Relaxed structures from a DFT study of the reaction Ge2H6(g) → GeH3* + GeH3* (dissociative adsorption) at the two atoms of one dimer (bare Ge and bare Ge) on otherwise Cl-covered Ge(001)-2×1

They can include metastable forms and reference structures, such as a clean host or a free molecule. Learned potentials proposed many of the starting structures, and made any amorphous part.

A slab (Cl14Ge114H38), relaxed in r2SCAN+rVV10 with the first 64 atoms held:
166
Lattice="16.001 0 0 0 16.001 0 0 0 27.5" pbc="T T F"
H 2 0.829 6
H 6 0.829 6
H 10.001 0.829 6
H 14.001 0.829 6
H 2 3.171 6
H 6 3.171 6
H 10.001 3.171 6
H 14.001 3.171 6
H 2 4.829 6
H 6 4.829 6
H 10.001 4.829 6
H 14.001 4.829 6
H 2 7.171 6
H 6 7.171 6
H 10.001 7.171 6
H 14.001 7.171 6
H 2 8.83 6
H 6 8.83 6
H 10.001 8.83 6
H 14.001 8.83 6
H 2 11.172 6
H 6 11.172 6
H 10.001 11.172 6
H 14.001 11.172 6
H 2 12.83 6
H 6 12.83 6
H 10.001 12.83 6
H 14.001 12.83 6
H 2 15.172 6
H 6 15.172 6
H 10.001 15.172 6
H 14.001 15.172 6
Ge 2 2 7
Ge 6 2 7
Ge 10.001 2 7
Ge 14.001 2 7
Ge 2 6 7
Ge 6 6 7
Ge 10.001 6 7
Ge 14.001 6 7
Ge 2 10.001 7
Ge 6 10.001 7
Ge 10.001 10.001 7
Ge 14.001 10.001 7
Ge 2 14.001 7
Ge 6 14.001 7
Ge 10.001 14.001 7
Ge 14.001 14.001 7
Ge 0 2 8.414
Ge 4 2 8.414
Ge 8.001 2 8.414
Ge 12.001 2 8.414
Ge 0 6 8.414
Ge 4 6 8.414
Ge 8.001 6 8.414
Ge 12.001 6 8.414
Ge 0 10.001 8.414
Ge 4 10.001 8.414
Ge 8.001 10.001 8.414
Ge 12.001 10.001 8.414
Ge 0 14.001 8.414
Ge 4 14.001 8.414
Ge 8.001 14.001 8.414
Ge 12.001 14.001 8.414
Ge 4.031 0 9.824
Ge 7.978 0 9.825
Ge 12.028 0 9.824
Ge 15.974 0 9.822
Ge 4.028 4 9.823
Ge 7.978 4.001 9.825
Ge 12.027 3.999 9.824
Ge 15.964 4.002 9.826
Ge 4.024 8 9.82
Ge 7.976 8.001 9.815
Ge 12.033 8 9.82
Ge 15.968 8.001 9.819
Ge 4.028 12 9.823
Ge 7.978 12.001 9.825
Ge 12.027 12.001 9.824
Ge 15.964 11.999 9.826
Ge 10.001 8 11.147
Ge 2.001 0 11.159
Ge 10.004 0 11.169
Ge 1.997 3.998 11.155
Ge 10.003 4.001 11.168
Ge 1.995 8.001 11.153
Ge 1.997 12.003 11.155
Ge 10.003 12 11.169
Ge 6.005 0 11.312
Ge 14.004 0 11.309
Ge 6.004 4 11.309
Ge 13.992 4.012 11.321
Ge 6.001 8.001 11.295
Ge 14.005 8 11.312
Ge 6.004 12.002 11.309
Ge 13.992 11.988 11.321
Ge 2 2.001 12.535
Ge 10.007 2.001 12.547
Ge 1.992 6 12.528
Ge 10.032 6.012 12.532
Ge 1.992 10.001 12.528
Ge 10.031 9.988 12.534
Ge 2 14 12.535
Ge 10.007 14 12.547
Ge 6.007 2.002 12.77
Ge 13.999 2.001 12.762
Ge 6.002 6.01 12.755
Ge 13.957 6.012 12.783
Ge 6.002 9.992 12.755
Ge 13.956 9.988 12.783
Ge 6.006 14 12.77
Ge 13.998 14 12.762
Ge 0.088 2.001 14.077
Ge 3.913 2 14.077
Ge 8.093 2.004 14.093
Ge 11.921 2.011 14.092
Ge 0.072 5.998 14.062
Ge 3.909 6 14.065
Ge 8.099 6.01 14.058
Ge 11.885 6.169 14.135
Ge 11.885 9.833 14.135
Ge 0.071 10.002 14.062
Ge 3.909 10.002 14.065
Ge 8.098 9.99 14.06
Ge 0.087 14 14.077
Ge 3.913 14.001 14.077
Ge 8.093 13.997 14.093
Ge 11.92 13.989 14.093
Ge 8.995 8 15.18
Ge 0.739 -0.001 15.33
Ge 3.259 0 15.332
Ge 8.75 0 15.342
Ge 11.274 0 15.342
Ge 0.737 4.006 15.327
Ge 3.259 4.004 15.325
Ge 8.791 4.02 15.302
Ge 11.311 4.07 15.279
Ge 0.723 8 15.311
Ge 3.244 8.001 15.308
Ge 11.31 11.931 15.28
Ge 0.736 11.994 15.327
Ge 3.259 11.998 15.325
Ge 8.79 11.982 15.302
Ge 11.497 8.002 15.838
H 8.024 7.99 16.67
Cl 4.015 4.021 17.346
Cl 11.978 4.08 17.341
Cl 3.993 8.004 17.342
Cl 15.974 8.001 17.335
Cl 11.976 11.92 17.342
Cl 4.012 11.982 17.347
Cl 0.004 -0.001 17.354
Cl 3.996 0 17.356
Cl 8.013 0 17.367
Cl 11.998 0.001 17.37
Cl 0.01 4.005 17.355
Cl 8.082 4.108 17.352
Cl 8.079 11.895 17.351
Cl 0.011 11.995 17.355
Ge 7.684 7.984 18.271
H 6.822 6.735 18.351
H 6.862 9.258 18.369
H 10.551 6.687 18.963
H 10.568 9.204 19.026
Ge 9.81 7.94 19.39
H 9.493 7.904 20.878

A slab (Cl14Ge114H38), relaxed in r2SCAN+rVV10 with the first 64 atoms held:
166
Lattice="16.001 0 0 0 16.001 0 0 0 27.5" pbc="T T F"
H 2 0.829 6
H 6 0.829 6
H 10.001 0.829 6
H 14.001 0.829 6
H 2 3.171 6
H 6 3.171 6
H 10.001 3.171 6
H 14.001 3.171 6
H 2 4.829 6
H 6 4.829 6
H 10.001 4.829 6
H 14.001 4.829 6
H 2 7.171 6
H 6 7.171 6
H 10.001 7.171 6
H 14.001 7.171 6
H 2 8.83 6
H 6 8.83 6
H 10.001 8.83 6
H 14.001 8.83 6
H 2 11.172 6
H 6 11.172 6
H 10.001 11.172 6
H 14.001 11.172 6
H 2 12.83 6
H 6 12.83 6
H 10.001 12.83 6
H 14.001 12.83 6
H 2 15.172 6
H 6 15.172 6
H 10.001 15.172 6
H 14.001 15.172 6
Ge 2 2 7
Ge 6 2 7
Ge 10.001 2 7
Ge 14.001 2 7
Ge 2 6 7
Ge 6 6 7
Ge 10.001 6 7
Ge 14.001 6 7
Ge 2 10.001 7
Ge 6 10.001 7
Ge 10.001 10.001 7
Ge 14.001 10.001 7
Ge 2 14.001 7
Ge 6 14.001 7
Ge 10.001 14.001 7
Ge 14.001 14.001 7
Ge 0 2 8.414
Ge 4 2 8.414
Ge 8.001 2 8.414
Ge 12.001 2 8.414
Ge 0 6 8.414
Ge 4 6 8.414
Ge 8.001 6 8.414
Ge 12.001 6 8.414
Ge 0 10.001 8.414
Ge 4 10.001 8.414
Ge 8.001 10.001 8.414
Ge 12.001 10.001 8.414
Ge 0 14.001 8.414
Ge 4 14.001 8.414
Ge 8.001 14.001 8.414
Ge 12.001 14.001 8.414
Ge 4.03 0 9.824
Ge 7.977 0.001 9.824
Ge 12.03 0.001 9.822
Ge 15.975 0 9.821
Ge 4.028 4 9.822
Ge 7.977 4.001 9.825
Ge 12.029 3.998 9.819
Ge 15.966 4.002 9.825
Ge 4.025 8.001 9.821
Ge 7.977 8.002 9.818
Ge 12.031 8.003 9.821
Ge 15.968 8.001 9.82
Ge 4.03 11.999 9.825
Ge 7.977 11.999 9.828
Ge 12.024 12 9.824
Ge 15.966 11.999 9.826
Ge 10.004 0.007 11.163
Ge 1.998 3.996 11.154
Ge 10.006 4.001 11.161
Ge 1.996 7.999 11.153
Ge 10 8.009 11.153
Ge 2 12 11.157
Ge 10.002 11.997 11.172
Ge 2.001 15.999 11.159
Ge 6.004 0 11.311
Ge 14.004 0.002 11.306
Ge 6.001 4 11.309
Ge 13.991 4.009 11.315
Ge 6.002 8.003 11.299
Ge 14.003 8 11.31
Ge 6.004 11.996 11.316
Ge 13.991 11.99 11.316
Ge 1.999 1.998 12.534
Ge 10.005 2.005 12.543
Ge 1.994 5.997 12.527
Ge 10.04 6.01 12.522
Ge 1.996 9.998 12.53
Ge 2.002 13.998 12.536
Ge 10.009 14.007 12.534
Ge 10.024 9.994 12.554
Ge 6.005 2.001 12.769
Ge 13.996 2.001 12.76
Ge 5.997 6.011 12.756
Ge 13.953 6.007 12.775
Ge 6.005 9.988 12.773
Ge 13.953 9.992 12.777
Ge 6.007 13.999 12.769
Ge 14.001 14.002 12.756
Ge 0.065 5.99 14.048
Ge 8.106 6.002 14.035
Ge 0.085 2 14.073
Ge 3.911 1.998 14.077
Ge 8.092 2.007 14.089
Ge 11.917 2.015 14.088
Ge 3.904 5.999 14.074
Ge 11.888 6.165 14.132
Ge 11.892 9.831 14.142
Ge 0.067 10.008 14.052
Ge 3.906 9.993 14.08
Ge 8.096 9.986 14.1
Ge 0.087 13.999 14.075
Ge 3.914 14.001 14.079
Ge 8.099 14.001 14.08
Ge 11.921 13.997 14.077
Ge 9.014 7.976 15.174
Ge 0.735 -0.001 15.328
Ge 3.256 -0.001 15.334
Ge 8.75 0.002 15.335
Ge 11.273 0.002 15.335
Ge 0.731 4.005 15.323
Ge 3.253 3.999 15.326
Ge 8.784 4.023 15.3
Ge 11.305 4.07 15.281
Ge 0.691 7.998 15.293
Ge 3.207 7.993 15.317
Ge 11.327 11.942 15.271
Ge 0.735 11.993 15.326
Ge 3.257 11.997 15.324
Ge 8.804 12.002 15.309
Ge 11.506 7.992 15.842
H 8.176 7.771 16.716
Cl -0.001 4.008 17.348
Cl 4 4.003 17.349
Cl 11.978 4.068 17.339
Cl 8.041 4.155 17.334
Cl 15.913 7.998 17.306
Cl 4.024 11.97 17.343
Cl 12.031 11.994 17.32
Cl 0 -0.001 17.351
Cl 8.005 0.022 17.357
Cl 11.999 0.004 17.363
Cl 3.843 7.951 17.388
Cl 0.014 11.989 17.355
Cl 8.111 12.058 17.371
Cl 3.986 15.997 17.36
H 6.552 9.43 17.486
Ge 7.493 8.39 18.069
H 10.348 9.836 18.434
H 6.756 7.14 18.529
Ge 9.383 9.128 19.362
H 10.009 7.889 19.977
H 8.863 10.068 20.435

A slab (Cl14Ge114H38), relaxed in r2SCAN+rVV10 with the first 64 atoms held:
166
Lattice="16.001 0 0 0 16.001 0 0 0 27.5" pbc="T T F"
H 2 0.829 6
H 6 0.829 6
H 10.001 0.829 6
H 14.001 0.829 6
H 2 3.171 6
H 6 3.171 6
H 10.001 3.171 6
H 14.001 3.171 6
H 2 4.829 6
H 6 4.829 6
H 10.001 4.829 6
H 14.001 4.829 6
H 2 7.171 6
H 6 7.171 6
H 10.001 7.171 6
H 14.001 7.171 6
H 2 8.83 6
H 6 8.83 6
H 10.001 8.83 6
H 14.001 8.83 6
H 2 11.172 6
H 6 11.172 6
H 10.001 11.172 6
H 14.001 11.172 6
H 2 12.83 6
H 6 12.83 6
H 10.001 12.83 6
H 14.001 12.83 6
H 2 15.172 6
H 6 15.172 6
H 10.001 15.172 6
H 14.001 15.172 6
Ge 2 2 7
Ge 6 2 7
Ge 10.001 2 7
Ge 14.001 2 7
Ge 2 6 7
Ge 6 6 7
Ge 10.001 6 7
Ge 14.001 6 7
Ge 2 10.001 7
Ge 6 10.001 7
Ge 10.001 10.001 7
Ge 14.001 10.001 7
Ge 2 14.001 7
Ge 6 14.001 7
Ge 10.001 14.001 7
Ge 14.001 14.001 7
Ge 0 2 8.414
Ge 4 2 8.414
Ge 8.001 2 8.414
Ge 12.001 2 8.414
Ge 0 6 8.414
Ge 4 6 8.414
Ge 8.001 6 8.414
Ge 12.001 6 8.414
Ge 0 10.001 8.414
Ge 4 10.001 8.414
Ge 8.001 10.001 8.414
Ge 12.001 10.001 8.414
Ge 0 14.001 8.414
Ge 4 14.001 8.414
Ge 8.001 14.001 8.414
Ge 12.001 14.001 8.414
Ge 4.028 0 9.821
Ge 7.978 0 9.824
Ge 12.032 -0.001 9.82
Ge 15.973 0 9.823
Ge 4.028 4.002 9.824
Ge 7.978 4.001 9.826
Ge 12.025 4.002 9.827
Ge 15.963 4.002 9.827
Ge 4.023 7.999 9.82
Ge 7.976 8 9.818
Ge 12.03 7.998 9.823
Ge 15.965 8 9.821
Ge 4.027 12 9.822
Ge 7.979 12 9.824
Ge 12.03 12.001 9.822
Ge 15.966 12 9.825
Ge 2.001 0.001 11.159
Ge 1.996 4 11.156
Ge 10.001 4.006 11.174
Ge 1.994 8.002 11.153
Ge 9.998 7.992 11.155
Ge 1.997 12.003 11.156
Ge 10.006 11.996 11.164
Ge 10.009 15.997 11.159
Ge 6.001 0 11.305
Ge 14.002 0.001 11.31
Ge 6.005 4.003 11.311
Ge 13.991 4.014 11.324
Ge 6 7.998 11.296
Ge 14.001 7.999 11.316
Ge 6.003 12.001 11.306
Ge 13.994 11.989 11.32
Ge 2 2.002 12.536
Ge 10.015 1.994 12.534
Ge 1.989 6.002 12.53
Ge 1.993 10.002 12.529
Ge 10.038 9.986 12.53
Ge 2 14.002 12.535
Ge 10.011 13.998 12.537
Ge 10.019 6.009 12.557
Ge 6 1.999 12.761
Ge 13.995 2.002 12.765
Ge 6.004 6.011 12.765
Ge 13.951 6.012 12.792
Ge 5.999 9.991 12.752
Ge 13.959 9.991 12.784
Ge 6.001 14.001 12.762
Ge 13.995 14 12.763
Ge 8.1 9.993 14.044
Ge 0.086 2.001 14.076
Ge 3.913 2.001 14.079
Ge 8.094 1.994 14.06
Ge 11.915 2.014 14.096
Ge 0.071 6.002 14.067
Ge 3.906 6.001 14.067
Ge 8.087 6.016 14.1
Ge 11.89 9.839 14.136
Ge 0.074 10 14.064
Ge 3.91 10.004 14.066
Ge 0.086 14.001 14.074
Ge 3.912 14.003 14.077
Ge 8.091 14.002 14.071
Ge 11.916 13.99 14.093
Ge 11.881 6.167 14.151
Ge 9.009 8.021 15.189
Ge 0.737 0 15.329
Ge 3.258 0.002 15.332
Ge 11.266 0 15.339
Ge 0.734 4.006 15.326
Ge 3.256 4.005 15.327
Ge 8.768 3.989 15.299
Ge 11.291 4.067 15.294
Ge 0.733 8.002 15.321
Ge 3.257 8.004 15.315
Ge 11.296 11.934 15.282
Ge 0.734 11.996 15.323
Ge 3.255 12.001 15.326
Ge 8.774 11.988 15.28
Ge 8.743 15.999 15.329
Ge 11.503 8.015 15.842
H 8.107 8.247 16.73
Cl 7.978 3.883 17.318
Cl 4.057 8.02 17.33
Cl 15.977 8.003 17.342
Cl 7.987 11.899 17.303
Cl 0.002 11.998 17.35
Cl 7.992 15.967 17.348
Cl 0 -0.002 17.352
Cl 3.992 0.005 17.357
Cl 0 4.001 17.351
Cl 3.997 4.026 17.353
Cl 11.937 4.066 17.363
Cl 11.938 11.931 17.353
Cl 3.988 11.995 17.354
Cl 11.983 15.998 17.37
H 9.366 6.538 18
H 6.877 6.814 18.249
Ge 8.222 7.521 18.195
H 9.886 10.072 19.264
Ge 8.676 9.302 19.751
H 7.443 10.172 19.882
H 8.974 8.586 21.063
